Relaxed point defects in Bi5CuS8 (C2)

Each is one defect in a periodic cell, named by the atoms that it adds and removes. Nearby atoms may have rearranged, and its site needn't be the most stable one. Unless it was free, the lattice is the bulk crystal's, which may come from another functional.

One S vacancy (Bi25Cu5S39, charge +2), loosely relaxed in r2SCAN:
69
Lattice="-6.5772 10.134 0.0065 -6.5772 -10.134 0.0065 -5.9005 0 13.0038" pbc="T T T"
Bi -6.602 -6.106 0.037
S -4.787 -4.084 0.831
S -4.83 -0.034 0.847
S -4.852 3.99 0.843
S -11.412 -2.078 0.854
S -11.364 1.964 0.851
Bi -2.927 -2.047 1.919
Bi -9.502 -0.012 1.903
Bi -9.518 -4.08 2.036
Bi -2.933 2.008 2.026
Bi -9.508 4.037 2.013
S -7.794 -2.084 2.534
S -1.206 -0.038 2.515
S -7.779 1.975 2.494
S -7.785 6.045 2.511
S -7.799 -6.119 2.641
S -10.452 -4.062 4.544
S -3.935 -2.014 4.512
S -10.524 0.064 4.506
S -3.913 2.049 4.539
S -10.471 4.061 4.458
Bi -12.285 1.964 4.618
Bi -5.846 -3.82 4.651
Bi -5.93 0.199 4.721
Bi -12.532 -2.016 4.781
Bi -5.858 4.152 4.78
S -7.551 -2.033 5.854
S -14.146 -0.071 5.85
S -7.621 2.001 5.883
S -7.605 6.031 5.893
Cu -9.49 -3.176 6.496
Cu -9.6 4.908 6.508
Cu -9.524 8.947 6.501
Cu -9.567 0.912 6.565
Cu -10.152 -8.073 6.941
S -11.452 -2.097 7.128
S -4.828 0.048 7.082
S -11.551 2.084 7.09
S -11.61 5.876 7.089
S -11.481 -6.134 7.179
Bi -6.573 -1.902 8.237
Bi -13.114 0.13 8.21
Bi -13.177 -3.936 8.286
Bi -6.668 2.198 8.285
S -8.45 -4.08 8.473
S -15.128 -1.969 8.489
S -8.568 -0.005 8.481
S -15.023 2.174 8.46
S -8.598 4.109 8.487
Bi -13.039 4.235 8.811
S -11.244 2.01 10.437
S -11.284 6.004 10.434
S -11.289 -6.108 10.508
S -11.259 -2.041 10.463
S -17.826 -0.028 10.455
Bi -9.538 -4.077 11.006
Bi -16.075 -2.003 10.984
Bi -9.507 -0.041 10.997
Bi -16.104 2.034 10.977
Bi -9.487 4.028 11.029
S -14.156 4.025 11.911
S -14.22 -4.107 12.145
S -7.686 -2.055 12.142
S -14.292 -0.077 12.149
S -7.65 2.013 12.153
Bi -12.468 -2.069 12.998
Bi -12.437 2.008 12.967
Bi -12.452 6.054 12.989
Bi -12.461 10.111 12.998

One S vacancy (Bi25Cu5S39, charge -2), loosely relaxed in r2SCAN:
69
Lattice="-6.5772 10.134 0.0065 -6.5772 -10.134 0.0065 -5.9005 0 13.0038" pbc="T T T"
Bi -6.586 1.992 0.017
Bi -6.609 -2.139 0.059
Bi -12.463 0.639 0.382
S -4.775 -4.092 0.809
S -4.86 3.974 0.831
S -4.881 -0.115 0.884
S -11.226 -2.249 0.972
Bi -2.945 -2.053 1.873
Bi -9.653 0.006 1.856
Bi -9.466 -4.126 1.974
Bi -2.905 1.936 2.01
Bi -9.585 3.988 2.009
S -7.673 -6.361 2.5
S -1.198 -0.049 2.538
S -7.867 2.022 2.524
S -7.897 5.932 2.53
S -7.684 -2.296 2.573
S -10.504 -4.037 4.507
S -3.928 -1.995 4.482
S -10.539 0.033 4.473
S -3.923 2.047 4.499
S -10.522 4.054 4.509
Bi -5.88 -3.883 4.698
Bi -12.447 -1.887 4.724
Bi -5.905 4.179 4.746
Bi -5.895 0.107 4.778
Bi -12.539 2.121 4.783
S -7.597 -6.119 5.885
S -7.581 -2.077 5.894
S -14.174 -0.076 5.909
S -7.599 1.968 5.894
S -7.604 6.024 5.89
Cu -9.529 -7.268 6.488
Cu -9.528 -3.263 6.51
Cu -9.542 0.826 6.485
Cu -9.542 4.864 6.49
Cu -9.54 8.892 6.523
S -11.478 -6.143 7.126
S -11.474 -2.089 7.119
S -11.469 1.974 7.142
S -11.471 6.038 7.123
S -4.88 -0.053 7.159
Bi -13.195 -3.939 8.285
Bi -6.589 -1.954 8.294
Bi -13.131 0.085 8.276
Bi -6.609 2.149 8.294
Bi -13.143 4.194 8.262
S -8.536 -4.017 8.505
S -15.139 -2.008 8.546
S -8.575 0.006 8.499
S -15.113 2.035 8.465
S -8.571 4.07 8.497
S -11.262 -6.183 10.407
S -11.255 -2.042 10.47
S -11.302 1.929 10.481
S -11.411 6.197 10.458
S -17.865 0.115 10.741
Bi -16.073 2.038 10.941
Bi -9.51 -0.048 11.019
Bi -9.539 4.009 11.041
Bi -9.494 -4.007 11.094
Bi -16.108 -2.112 11.122
S -7.828 2.159 11.959
S -14.334 -4.084 12.056
S -14.182 4.059 12.132
S -7.751 -2.121 12.163
S -14.269 -0.075 12.186
Bi -12.426 -6.417 12.914
Bi -12.475 6.082 12.951

One S vacancy (Bi25Cu5S39, charge -1, atomic moments summing to 0.7 μB), loosely relaxed in r2SCAN:
69
Lattice="-6.5772 10.134 0.0065 -6.5772 -10.134 0.0065 -5.9005 0 13.0038" pbc="T T T"
Bi -6.606 -2.095 0.023
Bi -6.592 1.993 0.007
Bi -12.756 0.379 0.187
S -4.79 -4.071 0.856
S -11.357 -2.152 0.907
S -4.847 -0.092 0.882
S -4.836 3.973 0.851
Bi -9.512 -4.088 1.949
Bi -2.945 -2.039 1.891
Bi -9.644 0.016 1.932
Bi -2.928 1.988 2.029
Bi -9.577 4.022 2.025
S -7.742 -6.229 2.513
S -7.831 -2.098 2.532
S -1.181 -0.021 2.524
S -7.847 2.001 2.526
S -7.871 5.929 2.525
S -10.506 -4.032 4.5
S -3.922 -1.996 4.476
S -10.518 0.019 4.496
S -3.923 2.043 4.52
S -10.513 4.067 4.521
Bi -5.871 -3.897 4.716
Bi -12.454 -1.906 4.741
Bi -5.897 4.171 4.75
Bi -5.905 0.113 4.76
Bi -12.545 2.13 4.797
S -7.603 -6.123 5.894
S -7.585 -2.077 5.893
S -14.173 -0.066 5.909
S -7.596 1.971 5.89
S -7.596 6.02 5.89
Cu -9.532 -7.272 6.51
Cu -9.526 -3.257 6.506
Cu -9.539 0.833 6.499
Cu -9.532 4.868 6.507
Cu -9.538 8.899 6.516
S -11.472 -6.133 7.134
S -11.469 -2.089 7.129
S -4.885 -0.053 7.135
S -11.469 1.972 7.143
S -11.465 6.036 7.123
Bi -13.181 -3.953 8.28
Bi -6.59 -1.92 8.278
Bi -13.131 0.077 8.276
Bi -6.579 2.138 8.275
Bi -13.155 4.193 8.271
S -8.543 -4.018 8.515
S -15.132 -2.014 8.532
S -8.566 0.014 8.502
S -15.122 2.038 8.493
S -8.558 4.066 8.508
S -11.286 -6.179 10.444
S -11.236 -2.033 10.485
S -11.248 1.953 10.496
S -11.302 6.061 10.472
S -17.865 0.032 10.559
Bi -16.133 2 10.938
Bi -9.488 -0.051 11.021
Bi -9.493 4.011 11.043
Bi -9.488 -4.039 11.083
Bi -16.082 -2.103 11.09
S -14.291 -4.076 12.108
S -7.704 -2.139 12.136
S -7.682 2.041 12.094
S -14.209 4.021 12.125
S -14.24 -0.069 12.155
Bi -12.37 -6.395 12.994
Bi -12.482 6.049 12.955

One Cu vacancy (Bi25Cu4S40, charge -1), relaxed in r2SCAN:
69
Lattice="-6.5772 10.134 0.0065 -6.5772 -10.134 0.0065 -5.9005 0 13.0038" pbc="T T T"
Bi -6.578 -6.132 0.005
S -4.847 -4.128 0.888
S -11.429 -2.082 0.905
S -4.839 -0.071 0.876
S -4.838 3.993 0.859
S -11.441 1.962 0.973
Bi -9.551 -4.096 2.017
Bi -2.968 -2.046 2.048
Bi -9.561 -0.034 2.033
Bi -3.023 1.986 1.969
Bi -9.551 4.025 2.029
S -7.829 -6.149 2.528
S -7.809 -2.101 2.531
S -1.238 -0.051 2.526
S -7.807 1.962 2.531
S -7.8 6.023 2.538
S -4.005 2.027 4.396
S -10.503 -4.044 4.506
S -3.915 -1.97 4.512
S -10.49 0.016 4.527
S -10.485 4.06 4.531
Bi -5.908 0.116 4.686
Bi -5.948 -4.003 4.786
Bi -12.497 -1.897 4.778
Bi -12.507 2.156 4.785
Bi -5.893 4.162 4.761
S -7.542 -6.072 5.857
S -7.605 -2.109 5.886
S -14.149 -0.022 5.925
S -7.592 1.98 5.869
S -7.613 6.071 5.873
Cu -9.53 -3.231 6.508
Cu -9.53 0.853 6.509
Cu -9.532 4.913 6.509
Cu -9.53 9.003 6.499
S -11.451 -2.104 7.129
S -4.904 -0.02 7.087
S -11.462 1.981 7.145
S -11.444 6.075 7.138
S -11.516 -6.072 7.157
Bi -13.118 -4.002 8.228
Bi -6.556 -1.897 8.234
Bi -6.547 2.154 8.226
Bi -13.146 0.116 8.324
Bi -13.166 4.16 8.254
S -8.555 -4.043 8.506
S -15.142 -1.97 8.493
S -8.565 0.017 8.484
S -8.573 4.063 8.481
S -15.05 2.031 8.617
S -11.224 -6.128 10.488
S -11.246 -2.083 10.482
S -17.815 -0.035 10.486
S -11.246 1.979 10.482
S -11.253 6.04 10.475
Bi -9.503 -4.095 10.998
Bi -16.085 -2.046 10.961
Bi -9.49 -0.034 10.978
Bi -16.03 1.986 11.044
Bi -9.502 4.022 10.984
S -7.614 1.974 12.041
S -14.212 -4.118 12.127
S -7.626 -2.069 12.105
S -14.215 -0.058 12.134
S -14.22 4.002 12.153
Bi -12.48 -2.089 13.008
Bi -12.477 1.979 13.007
Bi -12.478 6.06 13.007
Bi -12.478 10.096 13.006

One Bi vacancy (Bi24Cu5S40, charge -3), loosely relaxed in r2SCAN:
69
Lattice="-6.5772 10.134 0.0065 -6.5772 -10.134 0.0065 -5.9005 0 13.0038" pbc="T T T"
Bi -6.571 -6.22 0.006
Bi -6.575 1.994 0.008
Bi -6.575 6.111 0.01
S -4.833 -0.063 0.843
S -4.837 -4.16 0.85
S -11.28 -2.173 0.927
S -11.266 2.062 0.918
S -4.84 4.022 0.861
Bi -9.561 -4.032 1.935
Bi -9.604 -0.028 1.938
Bi -9.56 3.968 1.927
Bi -2.816 -1.999 1.952
Bi -2.812 1.912 1.957
S -7.704 10.068 2.409
S -7.792 -2.064 2.534
S -7.796 1.939 2.536
S -7.72 -6.254 2.562
S -7.719 6.125 2.552
S -10.506 -4.012 4.504
S -3.913 -2.001 4.499
S -10.51 0.022 4.498
S -3.916 2.052 4.496
S -10.512 4.063 4.494
Bi -5.87 -3.909 4.733
Bi -12.488 -1.901 4.726
Bi -12.492 2.164 4.733
Bi -5.87 4.179 4.734
Bi -5.874 0.135 4.75
S -7.594 -6.127 5.891
S -7.574 -2.075 5.899
S -14.178 -0.048 5.882
S -7.58 1.978 5.895
S -7.591 6.021 5.891
Cu -9.528 -7.319 6.514
Cu -9.526 -3.206 6.513
Cu -9.53 0.842 6.512
Cu -9.53 4.858 6.51
Cu -9.531 8.906 6.513
S -11.457 -6.127 7.128
S -11.476 -2.075 7.121
S -4.877 -0.044 7.137
S -11.473 1.979 7.126
S -11.462 6.024 7.126
Bi -13.182 -3.914 8.283
Bi -6.562 -1.906 8.292
Bi -13.179 0.132 8.268
Bi -6.565 2.156 8.288
Bi -13.181 4.176 8.284
S -8.54 -4.009 8.517
S -15.138 -1.999 8.518
S -8.541 0.023 8.519
S -15.135 2.056 8.525
S -8.542 4.064 8.521
S -11.332 -6.244 10.466
S -11.253 -2.048 10.485
S -11.255 1.956 10.486
S -11.331 6.14 10.459
S -17.924 -0.057 10.618
Bi -9.485 -4.032 11.088
Bi -16.232 -2.003 11.061
Bi -9.443 -0.026 11.078
Bi -16.238 1.907 11.071
Bi -9.494 3.971 11.084
S -7.774 -2.167 12.106
S -7.776 2.066 12.088
S -14.206 -4.146 12.165
S -14.216 -0.057 12.173
S -14.216 4.04 12.164
Bi -12.476 -2.079 13.007

One interstitial S atom (Bi25Cu5S41, charge -2), relaxed in r2SCAN:
71
Lattice="-6.5772 10.134 0.0065 -6.5772 -10.134 0.0065 -5.9005 0 13.0038" pbc="T T T"
Bi -6.458 6.04 0.243
S -11.339 -1.859 0.521
S -4.775 3.792 0.553
S -4.973 -0.036 0.775
S -11.538 1.946 0.768
S -5.047 -4.098 0.9
Bi -3.135 -2.034 1.888
Bi -9.744 3.989 1.919
Bi -9.517 0.065 1.98
Bi -2.94 1.893 1.992
Bi -9.402 -4.077 2.472
S -1.247 -0.18 2.454
S -7.831 2.101 2.459
S -8.254 6.015 2.497
S -7.752 -6.378 2.567
S -7.736 -1.815 2.578
S -5.416 6.1 2.668
S -3.943 -1.994 4.484
S -10.404 0.041 4.511
S -3.838 1.99 4.503
S -10.526 4.05 4.501
Bi -5.849 -3.945 4.787
Bi -5.907 0.096 4.77
Bi -12.479 2.089 4.771
Bi -5.735 4.19 4.831
Bi -12.271 -2.005 4.855
S -10.139 -4.091 5.003
S -7.485 6.033 5.843
S -7.524 -6.172 5.917
S -7.507 -2.04 5.942
S -14.079 -0.094 5.851
S -7.543 1.993 5.876
Cu -9.465 4.859 6.428
Cu -9.478 8.943 6.432
Cu -9.47 -7.309 6.515
Cu -9.462 0.832 6.527
Cu -9.39 -3.153 6.898
S -4.809 -0.013 7.109
S -11.419 1.931 7.127
S -11.388 6.011 7.137
S -11.375 -6.174 7.266
S -11.377 -2.044 7.297
Bi -13.151 -3.951 8.28
Bi -6.434 -1.871 8.288
Bi -13.134 0.058 8.263
Bi -6.55 2.167 8.265
Bi -13.044 4.096 8.29
S -15.097 -2.027 8.399
S -8.512 4.086 8.412
S -8.508 -0.021 8.508
S -15.077 2.049 8.517
S -8.386 -4.049 8.693
S -4.751 -0.005 10.354
S -11.321 1.947 10.368
S -11.321 -6.091 10.495
S -11.316 -2.084 10.508
S -11.353 6.04 10.508
Bi -16.168 -2.057 10.952
Bi -9.553 -0.054 10.98
Bi -16.13 2.032 10.996
Bi -9.585 4.029 10.96
Bi -9.523 -4.08 11.106
S -14.345 -0.065 12.025
S -7.752 2.015 12.003
S -14.398 -4.105 12.142
S -14.354 4.012 12.139
S -7.769 -2.087 12.157
Bi -12.621 -6.126 12.94
Bi -5.941 -0.043 12.856
Bi -12.526 2 12.864
Bi -12.621 -2.048 12.967

One interstitial Cu atom (Bi25Cu6S40, charge +1), relaxed in r2SCAN:
71
Lattice="-6.5772 10.134 0.0065 -6.5772 -10.134 0.0065 -5.9005 0 13.0038" pbc="T T T"
Bi -6.599 -2.073 0.007
Bi -6.601 1.986 0.011
Bi -6.602 6.034 0.008
S -4.837 -4.121 0.831
S -11.424 -2.085 0.87
S -4.838 -0.07 0.863
S -11.442 1.954 0.917
S -4.837 3.99 0.851
Bi -9.534 -4.104 1.979
Bi -2.971 -2.06 2.002
Bi -9.552 -0.043 2.001
Bi -2.977 1.999 1.982
Bi -9.554 4.018 1.991
S -7.801 -6.141 2.511
S -7.807 -2.093 2.538
S -1.235 -0.064 2.527
S -7.816 1.97 2.552
S -7.816 6.007 2.55
S -10.497 -4.154 4.497
S -3.937 -2.002 4.494
S -10.521 -0.018 4.526
S -3.947 2.077 4.451
S -10.515 4.046 4.51
Bi -5.902 -3.974 4.733
Bi -5.926 0.062 4.734
Bi -12.442 2.077 4.712
Bi -12.523 -1.932 4.78
Bi -6.136 4.082 4.785
Cu -9.707 -6.049 5.616
S -7.504 -6.103 5.838
S -7.568 -2.064 5.877
S -14.157 -0.077 5.885
S -7.63 1.931 5.912
S -7.659 6.026 5.911
Cu -9.533 -3.289 6.474
Cu -9.577 0.779 6.529
Cu -9.584 4.854 6.514
Cu -9.516 8.908 6.481
S -11.52 -6.17 7.121
S -11.473 -2.131 7.133
S -4.829 -0.021 7.086
S -11.492 1.976 7.119
S -11.482 6.037 7.131
Cu -10.31 -8.134 7.173
Bi -13.224 -3.929 8.305
Bi -6.62 -1.98 8.284
Bi -13.115 0.08 8.26
Bi -13.157 4.156 8.256
Bi -6.744 2.095 8.352
S -8.534 -4.008 8.484
S -15.144 -2.008 8.502
S -8.597 -0.009 8.5
S -8.625 4.061 8.506
S -15.103 2.012 8.578
S -11.249 -6.127 10.458
S -11.277 -2.077 10.479
S -17.844 -0.047 10.477
S -11.292 1.971 10.482
S -11.284 6.042 10.478
Bi -9.539 -4.085 11.026
Bi -16.124 -2.061 11.025
Bi -9.553 -0.034 11.04
Bi -9.56 4.008 11.041
Bi -16.11 1.975 11.064
S -7.646 1.975 12.041
S -14.243 -4.115 12.118
S -7.66 -2.083 12.115
S -14.254 -0.051 12.167
S -14.251 3.997 12.152
Bi -12.496 -6.136 12.972
Bi -12.5 10.088 13

One interstitial Bi atom (Bi26Cu5S40, charge +5), relaxed in r2SCAN:
71
Lattice="-6.5772 10.134 0.0065 -6.5772 -10.134 0.0065 -5.9005 0 13.0038" pbc="T T T"
Bi -6.606 6.122 0.019
Bi -6.601 2.027 0.054
S -4.823 -4.095 0.787
S -11.408 -2.019 0.818
S -4.831 -0.028 0.841
S -11.414 2.002 0.82
S -4.847 4.055 0.861
Bi -9.495 -4.026 1.822
Bi -2.941 -2.041 1.917
Bi -2.928 2.026 1.937
Bi -9.466 -0.021 1.988
Bi -9.476 4.085 1.972
S -7.788 -6.097 2.467
S -7.771 -2.067 2.525
S -1.206 -0.021 2.461
S -7.79 2.012 2.603
S -7.788 6.075 2.552
S -10.548 -3.936 4.347
S -3.985 -1.976 4.393
S -10.46 0.041 4.483
S -10.517 4.181 4.457
S -3.91 2.029 4.557
Bi -12.323 2.22 4.631
Bi -6.008 -3.926 4.694
Bi -12.394 -1.855 4.656
Bi -5.827 0.167 4.709
Bi -5.935 4.256 4.76
S -7.56 -6.169 5.807
S -7.857 -2.293 5.922
S -14.216 -0.047 5.872
S -7.633 6.065 5.854
Cu -8.778 -8.156 6.101
S -7.431 2.056 6.064
Cu -9.478 -3.951 6.402
Cu -9.452 0.887 6.376
Cu -9.595 5.002 6.417
Cu -9.467 8.733 6.382
S -11.116 -5.531 6.96
S -4.85 -0.409 7.036
S -11.42 1.974 7.038
S -11.513 -2.052 7.103
S -11.519 6.103 7.078
Bi -10.875 -8.024 8.005
Bi -12.982 4.115 8.14
Bi -13.215 -3.875 8.238
Bi -12.964 -0.046 8.171
Bi -6.806 -2.094 8.287
S -8.537 -4.162 8.522
S -15.109 -1.942 8.476
S -8.812 -0.06 8.46
S -8.879 4.227 8.498
S -14.984 2.011 8.576
Bi -7.426 2.105 8.69
S -11.238 -10.039 10.408
S -11.239 -6.179 10.426
S -11.324 -2.076 10.459
S -11.367 2.022 10.504
S -11.361 6.133 10.466
Bi -16.157 -1.987 10.983
Bi -9.596 -4.103 11.075
Bi -9.708 -0.035 11.139
Bi -9.73 4.102 11.109
Bi -16.078 2.006 11.373
S -14.284 -4.046 12.116
S -7.705 -2.045 12.084
S -7.757 2.016 12.149
S -14.251 -0.019 12.175
S -14.258 4.056 12.189
Bi -5.968 -0.024 12.948
Bi -12.542 -6.094 12.964
Bi -12.507 -2.059 13.006

One interstitial Bi atom (Bi26Cu5S40, charge +3), loosely relaxed in r2SCAN:
71
Lattice="-6.5772 10.134 0.0065 -6.5772 -10.134 0.0065 -5.9005 0 13.0038" pbc="T T T"
S -11.374 -2.128 0.809
S -4.807 -0.103 0.834
S -4.784 3.95 0.791
S -11.404 1.926 0.87
S -4.865 -4.15 0.97
Bi -9.465 -4.124 1.746
Bi -2.928 -2.1 1.958
Bi -9.506 -0.087 1.994
Bi -2.923 1.963 1.958
Bi -9.519 3.97 1.957
S -7.801 -6.172 2.53
S -7.803 -2.124 2.53
S -7.784 1.923 2.536
S -7.794 5.973 2.534
S -7.769 10.037 2.544
S -10.772 -4.067 4.105
S -3.895 -2.08 4.5
S -3.933 2.021 4.472
S -10.517 3.993 4.513
S -10.513 -0.041 4.556
Bi -5.759 -4.083 4.657
Bi -12.663 -1.97 4.737
Bi -5.778 0.041 4.666
Bi -12.491 1.992 4.74
Bi -6.025 4.074 4.65
S -7.61 -6.145 5.949
S -7.564 -2.125 5.923
S -14.214 -0.072 5.919
S -7.482 1.947 5.857
S -7.589 5.991 5.884
Cu -9.555 1.423 6.386
Cu -9.55 -7.424 6.525
Bi -9.541 -4.112 6.515
Cu -9.513 -1.057 6.51
Cu -9.524 4.77 6.486
Cu -9.534 8.825 6.504
S -11.451 -6.144 7.052
S -11.485 -2.111 7.088
S -4.843 -0.069 7.085
S -11.566 1.947 7.144
S -11.449 5.983 7.11
Bi -6.383 -1.971 8.275
Bi -13.27 0.048 8.336
Bi -6.605 1.981 8.276
Bi -13.02 4.074 8.343
Bi -13.321 -4.081 8.354
S -15.164 -2.075 8.498
S -8.519 -0.053 8.462
S -15.118 2.023 8.525
S -8.547 4.003 8.471
S -8.272 -4.066 8.905
S -11.248 -6.155 10.47
S -11.236 -2.113 10.476
S -11.265 1.936 10.466
S -11.251 5.987 10.472
S -11.276 10.049 10.459
Bi -16.123 -2.099 11.05
Bi -9.535 -0.092 11.012
Bi -16.125 1.962 11.037
Bi -9.535 3.963 11.042
Bi -9.581 -4.139 11.257
S -14.191 -4.145 12.031
S -7.637 1.936 12.125
S -7.679 -2.114 12.194
S -14.245 -0.089 12.166
S -14.264 3.953 12.204
Bi -12.477 -6.201 13
Bi -12.479 -2.074 13.003
Bi -12.478 1.931 12.999
Bi -12.48 6.004 13.003
Bi -12.476 10.054 13

One interstitial Bi atom (Bi26Cu5S40, charge +4, atomic moments summing to 0.8 μB), loosely relaxed in r2SCAN:
71
Lattice="-6.5772 10.134 0.0065 -6.5772 -10.134 0.0065 -5.9005 0 13.0038" pbc="T T T"
Bi -6.602 6.119 0.016
Bi -6.6 2.022 0.053
S -4.832 -4.104 0.806
S -11.416 -2.025 0.838
S -4.836 -0.037 0.834
S -11.414 1.999 0.814
S -4.849 4.047 0.86
Bi -9.522 -4.024 1.827
Bi -2.969 -2.048 1.928
Bi -9.487 -0.022 1.987
Bi -2.948 2.014 1.968
Bi -9.491 4.072 1.984
S -7.808 -6.108 2.474
S -7.788 -2.072 2.524
S -1.22 -0.022 2.468
S -7.799 6.072 2.549
S -7.799 2.001 2.6
S -10.555 -3.927 4.316
S -3.98 -1.984 4.392
S -10.483 0.029 4.476
S -10.519 4.15 4.464
Bi -12.432 -1.871 4.648
S -3.91 2.027 4.578
Bi -12.363 2.202 4.63
Bi -5.979 -3.902 4.669
Bi -5.867 0.146 4.729
Bi -5.923 4.266 4.757
S -7.56 -6.146 5.83
S -7.802 -2.241 5.903
S -14.206 -0.029 5.882
S -7.636 6.073 5.859
S -7.473 2.049 6.037
Cu -8.768 -8.142 6.123
Cu -9.472 -3.925 6.396
Cu -9.491 0.888 6.373
Cu -9.588 4.99 6.411
Cu -9.478 8.793 6.395
S -11.155 -5.524 6.971
S -11.439 1.98 7.041
S -11.524 -2.057 7.089
S -4.878 -0.367 7.05
S -11.51 6.115 7.068
Bi -10.852 -7.992 8.013
Bi -13.213 -3.879 8.25
Bi -12.971 -0.033 8.186
Bi -12.976 4.139 8.166
Bi -6.776 -2.076 8.276
S -8.516 -4.158 8.535
S -15.114 -1.95 8.48
S -8.819 -0.067 8.46
S -8.88 4.19 8.48
S -14.955 2.027 8.606
Bi -7.404 2.069 8.654
S -11.222 -6.18 10.435
S -17.801 0.094 10.425
S -11.311 -2.082 10.457
S -11.347 2.016 10.503
S -11.347 6.13 10.461
Bi -16.124 -1.998 10.971
Bi -9.557 -4.098 11.053
Bi -9.688 -0.048 11.128
Bi -9.715 4.105 11.105
Bi -16.06 2.001 11.368
S -14.26 -4.062 12.079
S -7.683 -2.043 12.057
S -7.746 2.011 12.137
S -14.243 -0.026 12.168
S -14.247 4.053 12.184
Bi -12.541 -6.09 12.976
Bi -12.502 -2.075 13.005
Bi -5.966 -0.031 12.953

S in place of one Cu atom (Bi25Cu4S41, charge +3), relaxed in r2SCAN:
70
Lattice="-6.5772 10.134 0.0065 -6.5772 -10.134 0.0065 -5.9005 0 13.0038" pbc="T T T"
Bi -6.557 -2.019 0.022
Bi -13.081 -0.048 0.023
Bi -6.544 2.037 0.022
S -11.349 -2.044 0.846
S -4.754 -0.014 0.848
S -4.78 -4.047 0.869
S -4.793 4.027 0.891
S -11.425 2.022 0.997
Bi -2.768 2.066 1.679
Bi -9.493 -4.051 1.989
Bi -2.885 -1.996 1.953
Bi -9.499 0.023 1.956
Bi -9.491 4.052 2.014
S -7.743 -6.071 2.491
S -7.78 -2.03 2.547
S -1.178 -0.002 2.526
S -7.764 2.018 2.56
S -7.731 6.043 2.561
S -3.917 2.15 4.345
S -10.543 -3.988 4.486
S -3.896 -2.012 4.509
S -10.541 0.034 4.543
S -10.492 4.05 4.513
Bi -5.722 -3.897 4.591
Bi -5.978 4.269 4.646
Bi -12.395 1.98 4.685
Bi -12.521 -1.927 4.799
Bi -6.107 -0.013 4.853
S -7.58 -2.102 5.85
S -7.995 -6.28 5.881
S -14.195 -0.029 5.927
S -7.6 1.988 5.904
S -7.579 5.954 5.958
S -9.702 -7.53 6.205
Cu -9.575 -3.27 6.508
Cu -9.561 0.828 6.549
Cu -9.531 8.869 6.517
Cu -9.571 4.828 6.55
S -11.213 -6.275 6.977
S -4.882 -0.069 7.122
S -11.52 2.024 7.126
S -11.598 5.882 7.056
S -11.487 -2.093 7.155
Bi -6.518 -2.07 8.222
Bi -13.071 0.094 8.275
Bi -6.677 1.939 8.316
Bi -13.349 4.026 8.337
Bi -13.274 -3.85 8.394
S -8.572 -4.004 8.476
S -15.145 -2.006 8.515
S -8.521 -0.001 8.498
S -8.541 4.048 8.511
S -15.033 1.952 8.803
S -11.219 -6.074 10.463
S -11.26 -2.022 10.48
S -17.821 0.003 10.497
S -11.255 2.02 10.479
S -11.281 6.079 10.453
Bi -9.531 -4.048 11.014
Bi -9.546 -0.018 11.042
Bi -9.549 4.078 10.978
Bi -16.127 -2.03 11.078
Bi -16.104 2.02 11.195
S -14.207 -4.039 12.133
S -7.64 -2.036 12.195
S -14.251 -0.009 12.228
S -7.623 2.03 12.152
S -14.201 4.052 12.153
Bi -12.403 -6.007 12.991
Bi -12.459 6.057 13.007

S in place of one Cu atom (Bi25Cu4S41, charge +1), loosely relaxed in r2SCAN:
70
Lattice="-6.5772 10.134 0.0065 -6.5772 -10.134 0.0065 -5.9005 0 13.0038" pbc="T T T"
Bi -6.575 -2.049 0.01
Bi -13.107 -0.044 0.03
Bi -6.563 2.013 0.009
Bi -6.557 6.072 0.011
S -4.796 -4.067 0.87
S -11.416 -2.067 0.921
S -4.803 -0.019 0.862
S -4.817 4.02 0.864
S -11.426 1.988 0.982
Bi -2.842 2.024 1.776
Bi -2.928 -2.017 1.949
Bi -9.528 -4.076 2.032
Bi -9.522 -0.01 2.005
Bi -9.521 4.036 2.004
S -7.761 -6.11 2.487
S -7.782 -2.067 2.541
S -1.226 -0.01 2.546
S -7.794 6.058 2.535
S -7.79 1.99 2.553
S -3.955 2.35 4.327
S -10.462 -4.08 4.543
S -3.914 -1.96 4.507
S -10.52 4.066 4.501
Bi -5.754 -3.843 4.606
S -10.455 -0.011 4.551
Bi -12.413 1.994 4.724
Bi -12.43 -1.97 4.774
Bi -6.083 0.08 4.849
Bi -6.05 4.298 4.84
S -7.776 -6.332 5.833
S -7.559 -2.039 5.851
S -14.051 -0.165 5.917
S -7.649 1.998 5.917
S -7.731 6.148 5.929
S -9.318 -7.782 5.998
Cu -9.516 -3.304 6.528
Cu -9.611 4.881 6.519
Cu -9.522 8.974 6.506
Cu -9.547 0.794 6.567
S -11.431 -2.165 7.147
S -4.874 0.027 7.113
S -11.483 1.969 7.14
S -11.608 5.923 7.059
S -11.667 -5.983 7.221
Bi -6.534 -1.954 8.244
Bi -13.213 -3.989 8.298
Bi -13.056 -0.014 8.315
Bi -6.61 2.175 8.291
Bi -13.26 4.006 8.319
S -8.507 -4.028 8.475
S -15.192 -1.934 8.519
S -8.542 -0.023 8.502
S -8.625 4.073 8.489
S -14.976 1.923 8.759
S -11.205 -6.094 10.469
S -11.25 -2.04 10.484
S -17.835 -0.011 10.508
S -11.255 2.016 10.479
S -11.283 6.065 10.451
Bi -9.509 -4.064 10.984
Bi -16.103 -2.024 10.992
Bi -9.508 -0.022 10.996
Bi -9.542 4.068 10.994
Bi -16.063 2.006 11.146
S -14.21 -4.074 12.144
S -7.621 2.017 12.13
S -14.216 4.035 12.142
S -7.653 -2.036 12.168
S -14.245 -0.033 12.196
Bi -12.447 -6.054 12.982
